Relaxed structures: Cmcm Hf3AlN(001) on P-6m2 WC(11-20)

3 cells of Hf3AlN(001) on 4 of WC(11-20), with [3-10] along [1-102]; the film is strained by +1.8% and +0.1% in the plane and −0.4% along its normal. The learned potential PET-MAD placed the film on the substrate, for up to three pairs of terminations. DFT then relaxed up to 6 Å on each side of the interface, with the rest of the substrate held and the rest of the film rigid, and the same atoms of each slab alone.

The interface (9 Al, 32 C, 27 Hf, 9 N and 32 W atoms), relaxed in r2SCAN+rVV10:
109
Lattice="5.6658 5.0315 0 -5.6658 5.0315 0 0 0 38.4" pbc="T T F"
W 0 2.423 7.5
C -4.248 5.992 7.533
C -1.415 5.992 7.533
C 1.417 5.992 7.533
C 4.25 5.992 7.533
W -2.833 7.454 7.5
W 0 7.454 7.5
W 2.833 7.454 7.5
W 0.001 0.006 8.797
C -1.417 3.365 8.828
C 1.415 3.365 8.828
W -2.832 5.037 8.797
W 0.001 5.037 8.797
W 2.834 5.037 8.797
C -1.417 8.396 8.828
C 1.415 8.396 8.828
W -2.833 2.526 10.298
W 0 2.526 10.298
W 2.833 2.526 10.298
C -4.251 5.867 10.298
C -1.418 5.867 10.298
C 1.415 5.867 10.298
C 4.248 5.867 10.298
W 0 7.557 10.298
C -1.419 3.351 11.747
C 1.414 3.351 11.747
W -5.665 5.031 11.742
W -2.832 5.031 11.742
W 0.001 5.031 11.742
W 2.834 5.031 11.742
C -1.419 8.382 11.747
C 1.414 8.382 11.747
W -0.004 2.511 13.2
C -4.252 5.868 13.188
C -1.412 5.87 13.19
C 1.417 5.877 13.193
C 4.245 5.872 13.195
W -2.832 7.544 13.194
W 0.002 7.546 13.209
W 2.831 7.547 13.214
C 1.414 3.348 14.63
W -2.837 5.024 14.639
W 0.004 5.028 14.631
W 2.834 5.035 14.646
C -1.418 8.379 14.649
W 0 10.054 14.638
C -1.42 3.344 14.666
C 1.417 8.382 14.69
W -0.013 2.501 16.122
W 2.83 2.522 16.085
C -4.257 5.871 16.087
C -1.41 5.889 16.076
C 1.45 5.879 16.13
C 4.215 5.859 16.127
W -2.832 2.528 16.206
W 0.009 7.547 16.166
C 1.385 3.435 17.328
C -1.415 3.49 17.494
W -0.023 4.969 17.453
W 5.617 5.006 17.492
W -2.796 5.071 17.487
C -1.391 8.421 17.451
W 2.852 4.927 17.555
C 1.429 8.468 17.634
Hf 1.436 6.666 19.083
Hf 1.381 2.703 19.313
Hf -1.374 7.818 19.532
N -2.808 6.097 19.708
Hf -4.224 4.461 19.75
N 2.796 4.535 19.77
Hf -1.293 4.462 20.029
Hf 4.318 6.163 19.965
N -2.708 2.797 20.055
Al 0.038 6.286 21.848
Al 0.108 2.802 21.934
Hf 2.405 4.5 21.893
Hf -3.156 6.231 21.97
Al -0.012 9.499 22.016
Hf 2.454 7.843 22.07
Hf -1.278 4.519 23.757
Hf 4.35 6.175 23.799
Hf -1.329 7.873 23.855
N -2.772 2.836 24.199
N 2.894 4.513 24.199
N -2.772 6.191 24.199
Hf 1.443 2.837 24.577
Hf -4.223 4.514 24.577
Hf 1.443 6.191 24.577
Al 0.02 1.159 26.383
Hf -2.277 2.839 26.393
Al 0.02 4.513 26.383
Hf 3.389 4.516 26.393
Hf -2.277 6.193 26.393
Al 0.02 7.867 26.383
Hf 1.435 2.837 28.205
Hf -4.231 4.514 28.205
Hf 1.434 6.191 28.205
N -2.786 2.838 28.55
N 2.88 4.515 28.55
N -2.786 6.192 28.55
Hf -1.313 4.515 28.969
Hf 4.353 6.192 28.969
Hf -1.313 7.869 28.969
Hf 2.389 4.515 30.661
Hf -3.277 6.192 30.661
Hf 2.389 7.869 30.661
Al 0.031 2.838 30.9
Al 0.031 6.192 30.9
Al 0.031 9.547 30.9

The strained slab of Cmcm Hf3AlN(001) alone (9 Al, 27 Hf and 9 N atoms), relaxed in r2SCAN+rVV10:
45
Lattice="5.6658 5.0315 0 -5.6658 5.0315 0 0 0 25.6" pbc="T T F"
Hf 1.371 2.755 7.083
Hf -4.295 4.432 7.083
Hf 1.371 6.109 7.083
N -2.882 2.755 7.29
N 2.784 4.432 7.29
N -2.882 6.109 7.29
Hf -1.392 4.432 7.77
Hf 4.274 6.109 7.77
Hf -1.392 7.786 7.77
Al 0.044 2.755 9.558
Hf 2.351 4.432 9.589
Hf -3.315 6.109 9.589
Al 0.045 6.109 9.558
Hf 2.351 7.786 9.589
Al 0.045 9.463 9.558
Hf -1.339 4.432 11.393
Hf 4.327 6.109 11.393
Hf -1.339 7.786 11.393
N -2.797 2.754 11.785
N 2.869 4.431 11.785
N -2.797 6.108 11.785
Hf 1.418 2.755 12.163
Hf -4.248 4.432 12.163
Hf 1.418 6.109 12.163
Al -0.005 1.076 13.968
Hf -2.302 2.756 13.979
Al -0.005 4.431 13.968
Hf 3.364 4.434 13.979
Hf -2.302 6.111 13.979
Al -0.005 7.785 13.968
Hf 1.41 2.755 15.791
Hf -4.256 4.432 15.791
Hf 1.41 6.109 15.791
N -2.811 2.756 16.136
N 2.855 4.433 16.136
N -2.811 6.11 16.136
Hf -1.338 4.433 16.555
Hf 4.328 6.11 16.555
Hf -1.338 7.787 16.555
Hf 2.364 4.433 18.247
Hf -3.302 6.11 18.247
Hf 2.364 7.787 18.247
Al 0.006 2.756 18.486
Al 0.006 6.11 18.486
Al 0.006 9.464 18.486

The interface (9 Al, 32 C, 27 Hf, 9 N and 32 W atoms), relaxed in r2SCAN+rVV10:
109
Lattice="5.6658 5.0315 0 -5.6658 5.0315 0 0 0 38.4" pbc="T T F"
W 0 2.423 7.567
C -4.248 5.992 7.6
C -1.415 5.992 7.6
C 1.417 5.992 7.6
C 4.25 5.992 7.6
W -2.833 7.454 7.567
W 0 7.454 7.567
W 2.833 7.454 7.567
W 0.001 0.006 8.864
C -1.417 3.365 8.895
C 1.415 3.365 8.895
W -2.832 5.037 8.864
W 0.001 5.037 8.864
W 2.834 5.037 8.864
C -1.417 8.396 8.895
C 1.415 8.396 8.895
W -2.833 2.526 10.365
W 0 2.526 10.365
W 2.833 2.526 10.365
C -4.251 5.867 10.365
C -1.418 5.867 10.365
C 1.415 5.867 10.365
C 4.248 5.867 10.365
W 0 7.557 10.365
C -1.419 3.351 11.814
C 1.414 3.351 11.814
W -5.665 5.031 11.809
W -2.832 5.031 11.809
W 0.001 5.031 11.809
W 2.834 5.031 11.809
C -1.419 8.382 11.814
C 1.414 8.382 11.814
W 0.001 2.515 13.274
W 2.833 2.516 13.283
C -4.248 5.875 13.259
C -1.419 5.877 13.256
C 1.415 5.869 13.257
C 4.252 5.87 13.259
W -0.002 7.546 13.27
W 2.834 7.544 13.263
C -1.416 3.349 14.711
W -5.663 5.031 14.707
W -2.833 5.04 14.71
W -0.001 5.034 14.699
W 2.834 5.023 14.711
C -1.419 8.381 14.739
C 1.416 8.38 14.711
C 1.42 3.346 14.756
W 0.016 2.503 16.214
C -4.22 5.872 16.191
C -1.454 5.891 16.165
C 1.42 5.87 16.155
C 4.256 5.878 16.156
W 0.003 7.548 16.2
W 2.827 7.542 16.159
W 2.83 2.528 16.272
C -1.401 3.432 17.448
C 1.413 8.49 17.433
W -0.021 4.99 17.483
W 0.001 10.035 17.537
W -2.81 4.932 17.592
W 2.826 5.046 17.588
C -1.412 8.502 17.573
C 1.408 3.39 17.742
Al -1.427 2.165 18.996
Hf 1.484 1.624 19.258
Al -1.263 6.337 19.401
Hf 1.271 7.573 19.362
Al 4.343 4.1 19.618
Hf 1.156 4.42 19.853
Hf -2.487 4.379 21.185
Hf 3.154 6.092 21.392
Hf -2.537 7.727 21.576
N -3.969 6.052 21.666
N 1.694 7.806 21.68
N 1.693 4.409 21.922
Hf 0.273 9.461 22.012
Hf 0.205 2.691 22.087
Hf 0.245 6.135 22.144
Al -1.148 1.039 23.943
Al -1.185 4.404 23.932
Hf 2.198 7.771 23.932
Hf 2.191 4.436 23.998
Hf -3.49 6.057 23.95
Al -1.134 7.784 23.98
Hf 0.239 2.731 25.793
Hf 0.239 6.085 25.793
Hf 0.239 9.439 25.793
N 1.691 4.406 26.167
N -3.975 6.083 26.167
N 1.691 7.76 26.167
Hf -2.519 4.409 26.531
Hf 3.147 6.086 26.531
Hf -2.519 7.763 26.531
Al -1.129 2.732 28.377
Hf 1.214 4.41 28.358
Al 4.536 4.409 28.377
Hf -4.452 6.087 28.358
Al -1.129 6.087 28.377
Hf 1.214 7.764 28.358
Hf -2.542 4.409 30.222
Hf 3.124 6.086 30.222
Hf -2.542 7.763 30.222
N 1.627 4.412 30.662
N -4.038 6.089 30.662
N 1.627 7.766 30.662
Hf 0.223 2.734 30.837
Hf 0.223 6.088 30.837
Hf 0.223 9.443 30.837

The strained slab of Cmcm Hf3AlN(001) alone (9 Al, 27 Hf and 9 N atoms), relaxed in r2SCAN+rVV10:
45
Lattice="5.6658 5.0315 0 -5.6658 5.0315 0 0 0 25.6" pbc="T T F"
Al -1.14 2.658 7.064
Al 4.526 4.335 7.064
Al -1.14 6.012 7.064
Hf 1.214 4.335 7.36
Hf -4.452 6.012 7.36
Hf 1.214 7.689 7.36
Hf -2.485 4.335 8.996
Hf 3.181 6.012 8.995
Hf -2.484 7.689 8.995
N 1.678 4.335 9.445
N -3.988 6.012 9.445
N 1.678 7.689 9.445
Hf 0.23 2.658 9.811
Hf 0.23 6.012 9.811
Hf 0.23 9.366 9.811
Al -1.185 4.335 11.625
Hf 2.178 4.335 11.611
Hf -3.488 6.012 11.611
Al 4.481 6.012 11.625
Al -1.185 7.689 11.625
Hf 2.178 7.689 11.611
Hf 0.233 2.658 13.445
Hf 0.233 6.012 13.445
Hf 0.233 9.366 13.445
N 1.684 4.333 13.819
N -3.981 6.01 13.819
N 1.684 7.687 13.819
Hf -2.526 4.336 14.183
Hf 3.14 6.013 14.183
Hf -2.526 7.69 14.183
Al -1.136 2.659 16.029
Hf 1.208 4.337 16.01
Al 4.53 4.336 16.029
Hf -4.458 6.014 16.01
Al -1.136 6.013 16.029
Hf 1.208 7.691 16.01
Hf -2.548 4.336 17.874
Hf 3.117 6.013 17.874
Hf -2.548 7.69 17.874
N 1.621 4.339 18.314
N -4.045 6.016 18.314
N 1.621 7.693 18.314
Hf 0.216 2.661 18.489
Hf 0.216 6.016 18.489
Hf 0.216 9.37 18.489
